Relaxed surfaces of Tb5SnTe4 (I4/m)

Miller indices refer to the conventional cell with roughly a = 9.7 Å, c = 6.1 Å. A slab's termination, or an adsorbate's site, needn't be the most stable one. Unless it was free, the lattice is the bulk crystal's, which may come from another functional.

A (001) slab (4 Sn, 20 Tb and 16 Te atoms), relaxed in PBEsol:
40
Lattice="9.6631 0 0 0 9.6631 0 0 0 24.5272" pbc="T T F"
Te 6.752 0.943 7.435
Te 0.943 2.911 7.435
Te 8.72 6.752 7.435
Te 2.911 8.72 7.435
Sn 4.832 4.832 7.477
Tb 3.874 2.011 7.945
Tb 7.652 3.874 7.945
Tb 2.011 5.789 7.945
Tb 5.789 7.652 7.945
Tb 0 0 7.961
Tb 6.822 0.965 10.569
Tb 0.965 2.842 10.569
Tb 4.832 4.832 10.6
Tb 8.698 6.822 10.569
Tb 2.842 8.698 10.569
Sn 0 0 10.886
Te 3.885 1.91 10.893
Te 7.753 3.885 10.893
Te 1.91 5.778 10.893
Te 5.778 7.753 10.893
Te 6.742 0.946 13.634
Te 0.946 2.921 13.634
Sn 4.832 4.832 13.641
Te 8.717 6.742 13.634
Te 2.921 8.717 13.634
Tb 0 0 13.927
Tb 3.867 1.99 13.958
Tb 7.673 3.867 13.958
Tb 1.99 5.796 13.958
Tb 5.796 7.673 13.958
Tb 6.843 0.957 16.582
Tb 0.957 2.82 16.582
Tb 4.832 4.832 16.566
Tb 8.706 6.843 16.582
Tb 2.82 8.706 16.582
Sn 0 0 17.051
Te 3.889 1.92 17.092
Te 7.743 3.889 17.092
Te 1.92 5.774 17.092
Te 5.774 7.743 17.092

A (310) slab (4 Sn, 20 Tb and 16 Te atoms), relaxed in PBEsol:
40
Lattice="6.0981 0 0 3.0491 15.2786 0 0 0 24.688" pbc="T T F"
Te 0 -0.001 7.484
Te 3.049 3.04 7.509
Sn 6.099 6.102 7.506
Te 6.098 12.199 7.469
Te 3.049 9.206 7.562
Tb 6.098 3.116 8.029
Tb 3.05 6.114 7.968
Tb 6.098 9.079 8.019
Tb 6.099 15.274 8.027
Tb 3.049 12.237 8.079
Tb 3.049 3.004 10.636
Tb 6.097 6.102 10.56
Tb 6.098 12.282 10.59
Tb 3.049 15.265 10.647
Tb 3.05 9.172 10.712
Sn 3.049 0.003 10.937
Te 6.098 3.057 11.02
Te 3.048 6.096 10.955
Te 6.1 9.181 10.973
Te 3.049 12.212 11.023
Te 3.05 3.071 13.733
Te 6.098 6.111 13.668
Te 6.098 12.234 13.665
Te 3.048 15.265 13.715
Sn 3.049 9.165 13.751
Tb 6.098 9.181 14.041
Tb 6.097 15.273 13.976
Tb 6.099 3.065 14.128
Tb 3.049 6.163 14.052
Tb 3.049 12.164 14.098
Tb 6.098 12.208 16.609
Tb 6.098 0.089 16.669
Tb 3.048 3.053 16.72
Tb 6.098 6.051 16.659
Tb 3.048 9.172 16.66
Te 6.098 15.24 17.126
Sn 6.097 3.065 17.182
Te 3.049 6.128 17.179
Te 6.098 9.168 17.204
Te 3.049 12.247 17.219

A (110) slab (2 Sn, 10 Tb and 8 Te atoms), relaxed in PBEsol:
20
Lattice="6.0981 0 0 3.0491 6.8328 0 0 0 27.6728" pbc="T T F"
Te 6.098 1.448 7.531
Tb 3.049 1.554 7.977
Te 3.049 4.272 8.938
Tb 6.098 3.987 9.268
Tb 6.098 0.09 10.399
Sn 6.098 6.785 10.375
Tb 3.049 2.676 11.685
Te 6.098 2.74 11.933
Te 3.049 5.403 13.119
Tb 6.098 5.587 13.098
Tb 6.098 1.246 14.575
Te 3.049 1.43 14.553
Te 6.098 4.093 15.74
Tb 3.049 4.157 15.988
Sn 6.098 0.047 17.298
Tb 6.098 6.742 17.273
Tb 6.098 2.846 18.405
Te 3.049 2.561 18.735
Tb 3.049 5.279 19.696
Te 6.098 5.385 20.142

A (130) slab (4 Sn, 20 Tb and 16 Te atoms), relaxed in PBEsol with the first 17 atoms held:
40
Lattice="6.0981 0 0 3.0491 15.2786 0 0 0 28.8358" pbc="T T F"
Te 6.098 1.816 11.979
Tb 3.049 6.111 12.562
Sn 6.098 6.111 12.562
Te 6.098 10.407 13.145
Tb 3.049 10.422 13.236
Tb 3.049 14.604 13.816
Te 6.098 14.696 13.801
Te 3.049 3.639 14.377
Tb 6.098 3.731 14.363
Tb 6.098 7.912 14.943
Te 3.049 7.927 15.034
Sn 3.049 12.223 15.617
Tb 6.098 12.223 15.617
Te 6.098 1.24 16.2
Tb 3.049 1.255 16.292
Tb 3.049 5.437 16.872
Te 6.098 5.528 16.857
Te 6.097 2.475 7.603
Tb 3.048 2.334 8.028
Sn 6.098 15.077 9.369
Tb 6.098 0.062 9.623
Te 3.049 4.433 10.048
Tb 6.098 4.14 10.22
Te 3.048 8.599 10.65
Tb 6.097 8.507 10.964
Te 3.05 12.76 11.241
Tb 6.099 12.969 11.451
Tb 3.049 1.79 11.821
Tb 3.05 9.751 17.283
Te 6.099 9.829 17.542
Tb 3.049 14.179 17.938
Te 6.098 13.902 18.122
Sn 3.049 3.07 18.657
Tb 6.098 3.071 18.758
Tb 6.099 7.243 19.155
Te 3.05 7.565 19.364
Tb 3.049 0.634 20.188
Te 6.098 0.505 20.604
Tb 3.05 5.032 20.78
Te 6.099 5 21.268

A (100) slab (3 Sn, 15 Tb and 12 Te atoms), relaxed in PBEsol with the first 10 atoms held:
30
Lattice="6.0981 0 0 0 9.6631 0 0 0 28.9188" pbc="T T F"
Tb 3.049 2.828 12.522
Te 0 2.92 12.536
Tb 0 0 13.477
Sn 3.049 0 13.477
Te 0 6.743 14.418
Tb 3.049 6.835 14.433
Te 3.049 3.891 15.389
Tb 0 3.876 15.48
Tb 3.049 0.956 16.305
Te 0 0.941 16.397
Te 3.049 7.726 7.586
Tb 0 7.513 7.939
Sn 0 4.691 8.467
Tb 3.049 4.88 8.813
Te 3.049 1.911 9.475
Tb 0 2.03 9.746
Te 0 8.732 10.612
Tb 3.049 8.733 10.566
Tb 0 5.759 11.402
Te 3.049 5.798 11.614
Te 3.049 7.706 17.267
Tb 0 7.705 17.457
Sn 0 4.824 18.309
Tb 3.049 4.824 18.384
Tb 0 1.956 19.113
Te 3.049 1.935 19.382
Tb 3.049 8.619 20.02
Te 0 8.907 20.423
Tb 0 6.047 20.93
Te 3.049 5.862 21.375
